Relaxed structures: P-3m1 BaMg2Sb2(0001) on Fm-3m SrF2(111)

7 cells of BaMg2Sb2(0001) on 9 of SrF2(111), with [41-50] along [10-1]; the film is strained by −3.1% and −3.1% in the plane and +2.1% along its normal. The learned potential PET-MAD placed the film on the substrate, for up to three pairs of terminations. DFT then relaxed up to 6 Å on each side of the interface, with the rest of the substrate held and the rest of the film rigid, and the same atoms of each slab alone.

The interface (21 Ba, 108 F, 42 Mg, 42 Sb and 54 Sr atoms), relaxed in r2SCAN+rVV10:
267
Lattice="12.2482 0 0 -6.1241 10.6073 0 0 0 57.6" pbc="T T F"
F 0.004 0.002 7.235
F 4.087 0.002 7.235
F 8.17 0.002 7.235
F -2.037 3.538 7.235
F 2.046 3.538 7.235
F 6.128 3.538 7.235
F -4.078 7.074 7.235
F 0.004 7.074 7.235
F 4.087 7.074 7.235
Sr 2.043 1.178 8.051
Sr 6.126 1.178 8.051
Sr 10.209 1.178 8.051
Sr 0.002 4.714 8.051
Sr 4.085 4.714 8.051
Sr 8.167 4.714 8.051
Sr -2.039 8.249 8.051
Sr 2.043 8.249 8.051
Sr 6.126 8.249 8.051
F 0.004 2.357 8.889
F 4.087 2.357 8.889
F 8.169 2.357 8.889
F -2.038 5.893 8.889
F 2.045 5.893 8.889
F 6.128 5.893 8.889
F -4.079 9.428 8.889
F 0.004 9.428 8.889
F 4.087 9.428 8.889
F 2.043 1.18 10.527
F 6.125 1.18 10.527
F 10.208 1.18 10.527
F 0.001 4.716 10.527
F 4.084 4.716 10.527
F 8.167 4.716 10.527
F -2.04 8.252 10.527
F 2.043 8.252 10.527
F 6.125 8.252 10.527
Sr -0.002 2.357 11.367
Sr 4.081 2.357 11.367
Sr 8.163 2.357 11.367
Sr -2.044 5.893 11.367
Sr 2.039 5.893 11.367
Sr 6.122 5.893 11.367
Sr -4.085 9.429 11.367
Sr -0.002 9.429 11.367
Sr 4.081 9.429 11.367
F 0 0 12.203
F 4.083 0 12.203
F 8.165 0 12.203
F -2.041 3.536 12.203
F 2.041 3.536 12.203
F 6.124 3.536 12.203
F -4.083 7.072 12.203
F 0 7.072 12.203
F 4.083 7.072 12.203
F 0 2.357 13.87
F 4.083 2.357 13.87
F 8.165 2.357 13.87
F -2.041 5.893 13.87
F 2.041 5.893 13.87
F 6.124 5.893 13.87
F -4.083 9.429 13.87
F 0 9.429 13.87
F 4.083 9.429 13.87
Sr 0 0 14.704
Sr 4.083 0 14.704
Sr 8.165 0 14.704
Sr -2.041 3.536 14.704
Sr 2.041 3.536 14.704
Sr 6.124 3.536 14.704
Sr -4.083 7.072 14.704
Sr 0 7.072 14.704
Sr 4.083 7.072 14.704
F 2.041 1.179 15.537
F 6.124 1.179 15.537
F 10.207 1.179 15.537
F 0 4.714 15.537
F 4.083 4.714 15.537
F 8.165 4.714 15.537
F -2.041 8.25 15.537
F 2.041 8.25 15.537
F 6.124 8.25 15.537
F 0 0 17.204
F 4.083 0 17.204
F 8.165 0 17.204
F -2.041 3.536 17.204
F 2.041 3.536 17.204
F 6.124 3.536 17.204
F -4.083 7.072 17.204
F 0 7.072 17.204
F 4.083 7.072 17.204
Sr 2.041 1.179 18.037
Sr 6.124 1.179 18.037
Sr 10.207 1.179 18.037
Sr 0 4.714 18.037
Sr 4.083 4.714 18.037
Sr 8.165 4.714 18.037
Sr -2.041 8.25 18.037
Sr 2.041 8.25 18.037
Sr 6.124 8.25 18.037
F 0 2.357 18.87
F 4.083 2.357 18.87
F 8.165 2.357 18.87
F -2.041 5.893 18.87
F 2.041 5.893 18.87
F 6.124 5.893 18.87
F -4.083 9.429 18.87
F 0 9.429 18.87
F 4.083 9.429 18.87
F 2.041 1.179 20.537
F 6.124 1.179 20.537
F 10.207 1.179 20.537
F 0 4.714 20.537
F 4.083 4.714 20.537
F 8.165 4.714 20.537
F -2.041 8.25 20.537
F 2.041 8.25 20.537
F 6.124 8.25 20.537
Sr 0.004 2.349 21.369
Sr 4.109 2.384 21.369
Sr 8.17 2.364 21.369
Sr -2.043 5.904 21.373
Sr 2.052 5.857 21.369
Sr 6.087 5.901 21.369
Sr -4.073 9.424 21.373
Sr -0.009 9.421 21.372
Sr 4.074 9.429 21.369
F 4.077 0.077 22.12
F 0.07 7.038 22.12
F 8.102 7.027 22.12
F 8.175 0.023 22.214
F -2.026 3.516 22.214
F 6.099 10.604 22.215
F 2.119 3.522 22.277
F 6.097 3.609 22.277
F 4.032 7.011 22.277
F -2.041 8.249 23.481
F 0.132 2.344 23.803
F 8.112 2.477 23.802
F 4.004 9.32 23.802
F -2.022 5.69 23.908
F -4.268 9.512 23.908
F 0.166 9.546 23.908
F 4.236 2.305 23.964
F 1.921 5.786 23.964
F 6.092 6.049 23.964
Sr -0.154 7.103 24.5
Sr -3.978 7.188 24.5
Sr -1.992 10.456 24.5
Sr -0.002 0.139 24.772
Sr 2.1 3.436 24.793
Sr 10.09 3.462 24.769
Sr 6.182 3.635 24.793
Sr 3.968 7.071 24.794
Sr 2.164 10.541 24.769
F 10.207 1.178 25.299
F 2.361 1.034 25.676
F 4.084 4.713 25.707
F 8.132 5.061 25.675
F 1.758 8.045 25.676
F 6.939 1.563 25.906
F -0.073 3.816 25.905
F 5.383 8.762 25.905
Sb -2.04 8.249 27.374
Mg 2.935 0.371 27.54
Mg 8.42 5.889 27.539
Mg 0.898 7.879 27.539
Mg 4.085 4.713 27.733
Mg 7.462 1.677 27.772
Mg -0.234 3.306 27.772
Mg 5.023 9.156 27.772
Sb 4.838 2.164 28.523
Sb 1.501 5.334 28.521
Sb 5.914 6.641 28.52
Sb 0.461 0.698 28.576
Sb 9.373 3.583 28.577
Sb 2.417 9.858 28.577
Ba -1.169 5.743 30.697
Ba -4.646 8.747 30.696
Ba -0.305 10.256 30.697
Ba 10.208 1.177 30.848
Ba 2.3 2.721 30.764
Ba 6.702 4.164 30.763
Ba 3.251 7.254 30.763
Sb 3.209 0.167 32.984
Sb 7.584 1.682 32.984
Sb -0.29 3.197 32.984
Sb 4.084 4.713 32.984
Sb 8.459 6.228 32.984
Sb 0.585 7.743 32.984
Sb 4.959 9.258 32.984
Mg 0.585 0.67 33.906
Mg 4.959 2.186 33.906
Mg 9.334 3.701 33.906
Mg 1.46 5.217 33.906
Mg 5.834 6.732 33.906
Mg -2.04 8.247 33.906
Mg 2.335 9.762 33.906
Mg 3.209 0.165 35.898
Mg 7.583 1.68 35.898
Mg -0.291 3.195 35.898
Mg 4.084 4.71 35.898
Mg 8.458 6.226 35.898
Mg 0.584 7.741 35.898
Mg 4.958 9.256 35.898
Sb 0.584 0.671 36.821
Sb 4.958 2.186 36.821
Sb 9.333 3.702 36.821
Sb 1.459 5.217 36.821
Sb 5.833 6.732 36.821
Sb -2.041 8.247 36.821
Sb 2.334 9.763 36.821
Ba 10.208 1.177 39.061
Ba 2.334 2.692 39.061
Ba 6.708 4.207 39.061
Ba -1.166 5.723 39.061
Ba 3.209 7.238 39.061
Ba -4.665 8.754 39.061
Ba -0.291 10.269 39.061
Sb 3.209 0.167 41.303
Sb 7.584 1.682 41.303
Sb -0.29 3.197 41.303
Sb 4.084 4.713 41.303
Sb 8.459 6.228 41.303
Sb 0.585 7.743 41.303
Sb 4.959 9.258 41.303
Mg 0.585 0.67 42.225
Mg 4.959 2.186 42.225
Mg 9.334 3.701 42.225
Mg 1.46 5.217 42.225
Mg 5.834 6.732 42.225
Mg -2.04 8.247 42.225
Mg 2.335 9.762 42.225
Mg 3.209 0.165 44.216
Mg 7.583 1.68 44.216
Mg -0.291 3.195 44.216
Mg 4.084 4.71 44.216
Mg 8.458 6.226 44.216
Mg 0.584 7.741 44.216
Mg 4.958 9.256 44.216
Sb 0.584 0.671 45.139
Sb 4.958 2.186 45.139
Sb 9.333 3.702 45.139
Sb 1.459 5.217 45.139
Sb 5.833 6.732 45.139
Sb -2.041 8.247 45.139
Sb 2.334 9.763 45.139
Ba 10.206 1.179 47.376
Ba 2.332 2.694 47.376
Ba 6.706 4.209 47.376
Ba -1.168 5.725 47.376
Ba 3.207 7.24 47.376
Ba -4.667 8.755 47.376
Ba -0.293 10.271 47.376
Sb 3.209 0.164 49.714
Sb 7.583 1.679 49.714
Sb -0.291 3.194 49.714
Sb 4.084 4.71 49.714
Sb 8.458 6.225 49.714
Sb 0.584 7.74 49.714
Sb 4.959 9.256 49.714
Mg 0.582 0.667 50.348
Mg 4.957 2.183 50.348
Mg 9.331 3.698 50.348
Mg 1.457 5.213 50.348
Mg 5.831 6.729 50.348
Mg -2.042 8.244 50.348
Mg 2.332 9.759 50.348

The strained slab of P-3m1 BaMg2Sb2(0001) alone (21 Ba, 42 Mg and 42 Sb atoms), relaxed in r2SCAN+rVV10:
105
Lattice="12.2482 0 0 -6.1241 10.6073 0 0 0 35.84" pbc="T T F"
Mg 3.208 0.164 6.632
Mg 7.583 1.679 6.633
Mg -0.291 3.195 6.633
Mg 4.083 4.709 6.632
Mg 8.457 6.224 6.632
Mg 0.583 7.74 6.633
Mg 4.958 9.256 6.633
Sb 0.585 0.669 7.273
Sb 4.96 2.183 7.273
Sb 9.334 3.698 7.274
Sb 1.461 5.214 7.276
Sb 5.834 6.729 7.271
Sb -2.041 8.245 7.272
Sb 2.334 9.759 7.276
Ba 10.21 1.175 9.609
Ba 2.336 2.69 9.61
Ba 6.709 4.205 9.609
Ba -1.164 5.721 9.609
Ba 3.211 7.235 9.606
Ba -4.663 8.752 9.608
Ba -0.289 10.267 9.61
Sb 3.212 0.163 11.845
Sb 7.586 1.678 11.845
Sb -0.288 3.194 11.845
Sb 4.087 4.709 11.845
Sb 8.461 6.224 11.845
Sb 0.587 7.74 11.845
Sb 4.961 9.255 11.845
Mg 0.587 0.667 12.767
Mg 4.961 2.182 12.767
Mg 9.336 3.698 12.767
Mg 1.462 5.213 12.767
Mg 5.836 6.728 12.767
Mg -2.038 8.244 12.767
Mg 2.337 9.759 12.767
Mg 3.211 0.161 14.758
Mg 7.585 1.676 14.758
Mg -0.289 3.192 14.758
Mg 4.086 4.707 14.758
Mg 8.46 6.222 14.758
Mg 0.586 7.738 14.758
Mg 4.961 9.253 14.758
Sb 0.586 0.667 15.681
Sb 4.96 2.183 15.681
Sb 9.335 3.698 15.681
Sb 1.461 5.213 15.681
Sb 5.835 6.729 15.681
Sb -2.039 8.244 15.681
Sb 2.336 9.759 15.681
Ba 10.21 1.173 17.922
Ba 2.336 2.689 17.922
Ba 6.71 4.204 17.922
Ba -1.163 5.719 17.922
Ba 3.211 7.235 17.922
Ba -4.663 8.75 17.922
Ba -0.289 10.265 17.922
Sb 3.212 0.163 20.163
Sb 7.586 1.678 20.163
Sb -0.288 3.194 20.163
Sb 4.087 4.709 20.163
Sb 8.461 6.224 20.163
Sb 0.587 7.74 20.163
Sb 4.961 9.255 20.163
Mg 0.587 0.667 21.085
Mg 4.961 2.182 21.085
Mg 9.336 3.698 21.085
Mg 1.462 5.213 21.085
Mg 5.836 6.728 21.085
Mg -2.038 8.244 21.085
Mg 2.337 9.759 21.085
Mg 3.211 0.161 23.076
Mg 7.585 1.676 23.076
Mg -0.289 3.192 23.076
Mg 4.086 4.707 23.076
Mg 8.46 6.222 23.076
Mg 0.586 7.738 23.076
Mg 4.961 9.253 23.076
Sb 0.586 0.667 23.999
Sb 4.96 2.183 23.999
Sb 9.335 3.698 23.999
Sb 1.461 5.213 23.999
Sb 5.835 6.729 23.999
Sb -2.039 8.244 23.999
Sb 2.336 9.759 23.999
Ba 10.208 1.175 26.236
Ba 2.334 2.691 26.236
Ba 6.708 4.206 26.236
Ba -1.166 5.721 26.236
Ba 3.209 7.237 26.236
Ba -4.665 8.752 26.236
Ba -0.291 10.267 26.236
Sb 3.211 0.16 28.575
Sb 7.585 1.675 28.575
Sb -0.289 3.191 28.575
Sb 4.086 4.706 28.575
Sb 8.46 6.222 28.575
Sb 0.586 7.737 28.575
Sb 4.961 9.252 28.575
Mg 0.584 0.664 29.208
Mg 4.959 2.179 29.208
Mg 9.333 3.694 29.208
Mg 1.459 5.21 29.208
Mg 5.834 6.725 29.208
Mg -2.04 8.24 29.208
Mg 2.334 9.756 29.208
